Relaxed surfaces of BaMg2Si2O7 (Cmcm)

Miller indices refer to the conventional cell with roughly a = 12.9 Å, b = 7.7 Å, c = 6.7 Å. A slab's termination, or an adsorbate's site, needn't be the most stable one. Unless it was free, the lattice is the bulk crystal's, which may come from another functional.

A (110) slab (4 Ba, 8 Mg, 28 O and 8 Si atoms), relaxed in r2SCAN+rVV10 with the first 22 atoms held:
48
Lattice="6.6786 0 0 0 7.5436 0 0 0 28.2536" pbc="T T F"
O 5.009 6.827 11.578
O 1.67 1.998 11.906
O 3.649 4.579 11.988
O 6.369 4.579 11.988
O 5.009 1.773 12.287
Ba 1.67 6.331 12.416
Mg 0 2.765 12.616
Mg 3.339 2.765 12.616
Si 5.009 0.267 12.929
O 3.649 0.008 13.744
O 6.369 0.008 13.744
O 0.31 3.089 14.509
O 3.029 3.089 14.509
Si 1.67 2.829 15.324
Mg 0 0.332 15.637
Mg 3.339 0.332 15.637
Ba 5.009 4.309 15.837
O 1.67 1.324 15.966
O 5.009 1.098 16.348
O 0.31 6.061 16.266
O 3.029 6.061 16.266
O 1.67 3.813 16.676
O 0.257 6.3 8.199
O 3.082 6.3 8.199
Si 1.67 6.488 8.928
Ba 5.009 0.348 9.076
Mg 0.06 4.404 9.303
Mg 3.279 4.404 9.303
O 0.31 2.49 9.577
O 3.029 2.49 9.577
O 5.009 4.987 9.8
O 1.67 0.247 9.967
O 1.67 5.21 9.995
Si 1.67 1.89 10.229
Si 5.009 5.173 11.419
Si 1.67 5.466 16.834
Si 5.009 1.207 18.025
O 5.009 2.849 18.286
O 5.009 5.43 18.259
O 1.67 5.652 18.454
O 3.65 0.606 18.676
O 6.368 0.606 18.676
Mg 3.399 6.236 18.951
Mg 6.619 6.236 18.951
Ba 1.67 2.748 19.177
Si 5.009 4.152 19.325
O 3.597 4.34 20.055
O 6.421 4.34 20.055

A (221) slab (8 Ba, 16 Mg, 56 O and 16 Si atoms), relaxed in r2SCAN+rVV10 with the first 42 atoms held:
96
Lattice="7.5436 0 0 3.6367 14.9029 0 0 0 29.6488" pbc="T T F"
Si 0.808 2.555 12.195
O 5.12 0.919 12.436
Ba 4.849 9.83 12.551
O 2.313 2.27 12.771
O 3.629 7.467 12.863
O 6.601 11.795 13.045
Si 6.012 13.289 13.092
Mg 3.305 3.913 13.216
O 4.354 13.195 13.28
O 7.367 1.956 13.407
Mg 8.416 11.238 13.471
Si 5.709 1.862 13.595
O 5.12 3.356 13.642
O 8.092 7.684 13.824
O 9.408 12.881 13.916
Ba 6.871 5.321 14.136
O 6.601 14.232 14.251
Si 3.369 12.596 14.492
O 2.539 5.094 14.594
O 3.629 11.016 14.619
Mg 3.305 6.906 14.697
O 8.092 10.121 15.03
Mg 8.416 14.231 14.951
O 5.545 1.14 15.055
Si 8.351 8.541 15.157
O 5.12 6.905 15.398
Ba 1.213 0.914 15.513
O 2.313 8.256 15.733
O 3.629 13.453 15.825
O 2.964 2.878 16.006
Si 2.375 4.372 16.053
O 8.261 4.278 16.242
Mg 3.305 9.899 16.178
Mg 4.779 2.321 16.432
O 7.367 7.942 16.368
Si 5.709 7.848 16.557
O 5.12 9.342 16.604
O 8.092 13.67 16.785
O 5.771 3.964 16.878
Ba 6.871 11.306 17.098
O 2.964 5.315 17.212
Si 7.276 3.679 17.453
O 4.254 10.615 8.041
Ba 3.36 8.424 8.395
O 6.053 7.97 8.629
Si 4.593 11.479 9.317
O 4.921 13.053 9.304
Mg 6.986 9.491 9.38
O 8.862 9.938 9.353
Si 6.169 7.141 10.027
O 6.996 5.8 10.062
O 5.927 10.898 10.122
Mg 6.69 12.723 10.289
O 4.554 6.991 10.422
Si 9.308 10.97 10.518
O 3.409 11.192 10.498
O 8.605 12.424 10.452
Mg 8.666 5.308 10.823
O 1.997 7.15 10.805
O 0.627 1.686 10.88
Ba 10.759 14.324 10.964
O 6.756 8.288 11.081
Si 3.389 6.623 11.506
O 3.144 5.042 11.627
O 6.191 14.028 11.651
Mg 8.483 8.321 11.982
O 9.09 10.205 11.971
Mg 3.278 0.818 12.109
O 8.09 4.136 12.197
O 7.538 2.098 17.452
Mg 4.806 5.416 17.54
O 10.174 10.932 17.678
Mg 3.238 12.816 17.667
O 4.94 1.192 18.022
O 5.529 7.109 17.998
Si 8.332 14.514 18.143
O 4.965 12.849 18.568
Ba 8.505 6.813 18.685
Mg 6.962 0.926 18.826
O 7.457 4.548 18.769
O 9.723 13.987 18.844
Si 9.957 10.167 19.131
O 3.115 8.713 19.197
O 8.311 9.944 19.151
O 7.167 14.146 19.227
Mg 5.03 8.414 19.359
O 5.793 10.239 19.526
O 1.088 0.434 19.586
Si 5.551 13.996 19.622
O 6.799 8.084 20.345
Si 7.128 9.658 20.331
O 2.859 11.199 20.296
Mg 4.735 11.646 20.269
O 5.668 13.167 21.02
Ba 8.36 12.713 21.254
O 7.467 10.522 21.608

A (011) slab (10 Ba, 20 Mg, 70 O and 20 Si atoms), relaxed in r2SCAN+rVV10 with the first 58 atoms held:
120
Lattice="10.1759 0 0 0 12.9876 0 0 0 30.8282" pbc="T T F"
Si 3.612 4.959 12.646
Si 3.612 8.029 12.646
Ba 3.276 0 12.939
Ba 8.465 0 12.85
Mg 5.87 2.968 12.895
Mg 0.782 3.526 12.895
Mg 0.782 9.462 12.895
Mg 5.87 10.019 12.895
Si 8.128 4.959 13.143
Si 8.128 8.029 13.143
O 9.65 4.768 13.622
O 7.629 6.494 13.578
O 9.65 8.22 13.622
O 7.133 3.99 14.009
O 7.133 8.998 14.009
O 4.969 1.726 14.09
O 4.969 11.261 14.09
O 3.876 4.768 14.219
O 3.876 8.22 14.219
O 1.711 2.504 14.3
O 1.711 10.483 14.3
O 1.216 0 14.731
O 9.371 1.726 14.687
O 9.371 11.261 14.687
Si 0.716 1.535 15.165
Si 0.716 11.453 15.165
Mg 8.062 2.968 15.414
Mg 2.974 3.526 15.414
Ba 5.569 6.494 15.37
Mg 2.974 9.462 15.414
Mg 8.062 10.019 15.414
Ba 0.379 6.494 15.458
Si 5.232 1.535 15.663
Si 5.232 11.453 15.663
O 4.732 0 16.098
O 6.754 1.726 16.141
O 6.754 11.261 16.141
O 4.237 2.504 16.528
O 4.237 10.483 16.528
O 2.073 4.768 16.609
O 2.073 8.22 16.609
O 0.979 1.726 16.738
O 0.979 11.261 16.738
O 8.991 3.99 16.819
O 8.991 8.998 16.819
O 6.474 4.768 17.206
O 6.474 8.22 17.206
O 8.496 6.494 17.25
Si 7.996 4.959 17.685
Si 7.996 8.029 17.685
Ba 2.673 0 17.889
Mg 0.078 2.968 17.934
Mg 5.166 3.526 17.934
Mg 5.166 9.462 17.934
Mg 0.078 10.019 17.934
Ba 7.659 0 17.978
Si 2.336 4.959 18.182
Si 2.336 8.029 18.182
Ba 8.047 0 8.15
O 9.36 1.683 9.36
O 6.557 2.537 9.384
O 6.557 10.451 9.384
O 9.36 11.304 9.36
O 6.264 0 9.965
O 1.826 2.155 9.961
O 1.826 10.833 9.961
Si 0.421 1.581 10.414
Si 0.421 11.407 10.414
Si 5.978 1.544 10.499
Si 5.978 11.444 10.499
Mg 8.236 2.946 10.611
Mg 8.236 10.042 10.611
Mg 3.269 3.03 10.774
Ba 6.158 6.494 10.755
Mg 3.269 9.958 10.774
O 0.559 0 10.967
O 4.493 1.613 11.099
O 4.493 11.374 11.099
O 7.876 4.739 11.555
O 7.876 8.249 11.555
O 9.946 2.395 11.689
O 9.946 10.593 11.689
O 6.993 1.823 11.775
O 4.818 4.273 11.77
O 4.818 8.715 11.77
O 6.993 11.164 11.775
O 2.298 4.274 12.029
O 2.298 8.714 12.029
O 3.711 6.494 12.173
O 2.238 6.494 18.655
O 3.65 4.274 18.8
O 3.65 8.714 18.8
O 9.131 1.823 19.053
O 6.178 2.395 19.139
O 1.13 4.273 19.058
O 1.13 8.715 19.058
O 6.178 10.593 19.139
O 9.131 11.164 19.053
O 8.249 4.739 19.274
O 8.249 8.249 19.274
O 1.456 1.613 19.729
O 1.456 11.374 19.729
O 5.389 0 19.861
Mg 2.68 3.03 20.054
Ba 9.966 6.494 20.073
Mg 2.68 9.958 20.054
Mg 7.888 2.946 20.217
Mg 7.888 10.042 20.217
Si 10.146 1.544 20.33
Si 10.146 11.444 20.33
Si 5.527 1.581 20.414
Si 5.527 11.407 20.414
O 9.86 0 20.864
O 4.123 2.155 20.867
O 4.123 10.833 20.867
O 9.567 2.537 21.445
O 9.567 10.451 21.445
O 6.764 1.683 21.469
O 6.764 11.304 21.469
Ba 8.077 0 22.678

A (001) slab (4 Ba, 8 Mg, 28 O and 8 Si atoms), relaxed in r2SCAN+rVV10 with the first 18 atoms held:
48
Lattice="7.5436 0 0 -3.6367 6.6091 0 0 0 29.1573" pbc="T T F"
O 5.275 1.084 13.219
Ba 0.942 1.594 13.219
Si 4.444 4.502 13.219
O -1.594 5.144 13.219
O 3.46 5.853 13.219
Si 1.802 6.064 13.219
O 4.185 3.687 14.579
O 1.213 5.444 14.579
Mg 4.509 1.794 14.889
Mg -0.602 4.815 14.889
O 2.694 1.165 15.199
O -0.278 2.922 15.199
Si 2.105 0.545 16.558
O 0.447 0.756 16.558
O 5.501 1.465 16.558
Si -0.537 2.107 16.558
Ba 2.965 5.015 16.558
O -1.368 5.526 16.558
O 2.884 0.33 8.238
O 4.423 3.793 8.294
Mg -1.411 4.679 8.423
Mg 4.143 1.922 8.563
O -0.005 3.439 8.869
O 5.717 1.414 9.605
Si 2.219 0.481 9.714
O 0.652 0.967 9.742
Si -0.41 2.214 9.809
Ba 3.012 5.09 9.871
O -1.596 5.565 10.235
O 3.101 1.53 10.555
Mg 4.861 1.937 11.434
O -0.548 2.727 11.373
Mg -0.584 4.682 11.592
O 4.159 3.695 11.875
O 1.199 5.39 11.887
O 2.753 1.127 17.917
O -0.338 2.959 17.914
Mg 4.602 1.764 18.344
Mg -0.673 4.886 18.344
O 3.883 3.519 18.78
O 1.211 5.101 18.78
O 3.65 6.171 18.869
Ba 1.458 2.47 19.676
Si 4.249 4.815 19.69
Si 2.172 6.045 19.689
O 5.221 0.869 19.971
O -1.755 4.989 19.971
O 2.947 4.984 20.778

A (110) slab (6 Ba, 12 Mg, 42 O and 12 Si atoms), relaxed in r2SCAN+rVV10 with the first 28 atoms held:
72
Lattice="6.6786 0 0 0 7.5436 0 0 0 34.8627" pbc="T T F"
O 3.649 0.008 13.744
O 6.369 0.008 13.744
O 0.31 3.089 14.509
O 3.029 3.089 14.509
Si 1.67 2.829 15.324
Mg 0 0.332 15.637
Mg 3.339 0.332 15.637
Ba 5.009 4.309 15.837
O 1.67 1.324 15.966
O 5.009 1.098 16.348
O 0.31 6.061 16.266
O 3.029 6.061 16.266
O 1.67 3.813 16.676
Si 1.67 5.472 16.886
Si 5.009 1.261 17.976
O 5.009 2.92 18.187
O 1.67 5.635 18.515
O 3.649 0.672 18.597
O 6.369 0.672 18.597
O 5.009 5.409 18.896
Ba 1.67 2.424 19.026
Mg 0 6.401 19.225
Mg 3.339 6.401 19.225
Si 5.009 3.904 19.538
O 3.649 3.644 20.354
O 6.369 3.644 20.354
O 0.31 6.725 21.118
O 3.029 6.725 21.118
O 0.251 6.252 8.181
O 3.088 6.252 8.181
Si 1.67 6.464 8.905
Ba 5.009 0.369 9.076
Mg 0.039 4.427 9.225
Mg 3.301 4.427 9.225
O 0.304 2.499 9.356
O 3.035 2.499 9.356
O 1.67 0.271 9.87
O 5.009 4.916 9.9
Si 1.67 1.931 10.023
O 1.67 5.2 9.992
Si 5.009 5.161 11.514
O 5.009 6.833 11.589
O 1.67 2.132 11.666
O 3.657 4.599 12.147
O 6.361 4.599 12.147
O 5.009 1.788 12.29
Ba 1.67 6.336 12.439
Mg 0.027 2.754 12.611
Mg 3.313 2.754 12.611
Si 5.009 0.285 12.933
Si 1.67 6.448 21.93
Mg 3.366 3.979 22.252
Mg 6.652 3.979 22.252
Ba 5.009 0.397 22.424
O 1.67 4.945 22.572
O 0.318 2.134 22.715
O 3.021 2.134 22.715
O 5.009 4.6 23.197
Si 1.67 1.572 23.349
O 1.67 7.444 23.274
Si 5.009 4.802 24.84
O 5.009 1.532 24.871
O 1.67 1.816 24.963
O 5.009 6.462 24.993
O 3.644 4.234 25.507
O 6.374 4.234 25.507
Mg 3.378 2.306 25.637
Mg 6.64 2.306 25.637
Ba 1.67 6.364 25.787
Si 5.009 0.269 25.958
O 3.591 0.48 26.682
O 6.427 0.48 26.682
